Relaxed crystal structures

RbK2GdV2O8 (P-3m1), relaxed in r2SCAN+U:
{"group": "P-3m1", "cell": {"a": 5.98, "c": 7.653}, "sites": [["Rb", "1a", 0, 0, 0], ["K", "2d", "1/3", "2/3", 0.3115], ["Gd", "1b", 0, 0, 0.5], ["V", "2d", "1/3", "2/3", 0.7582], ["O", "2d", "1/3", "2/3", 0.9736], ["O", "6i", 0.1767, 0.8233, 0.6778]]}

AgGaV2O7 (P-1), relaxed in r2SCAN+U:
{"group": "P-1", "cell": {"a": 5.568, "b": 7.384, "c": 7.607, "alpha": 65.25, "beta": 89.67, "gamma": 78.55}, "sites": [["Ag", "2i", 0.1657, 0.3374, 0.4602], ["Ga", "2i", 0.1715, 0.3207, 0.9755], ["V", "2i", 0.2995, 0.7836, 0.2438], ["V", "2i", 0.3062, 0.773, 0.7146], ["O", "2i", 0.0786, 0.6575, 0.2212], ["O", "2i", 0.0984, 0.631, 0.863], ["O", "2i", 0.2074, 0.0135, 0.6633], ["O", "2i", 0.2253, 0.0278, 0.0905], ["O", "2i", 0.3248, 0.749, 0.4894], ["O", "2i", 0.4097, 0.3053, 0.1711], ["O", "2i", 0.4245, 0.3291, 0.7977]]}
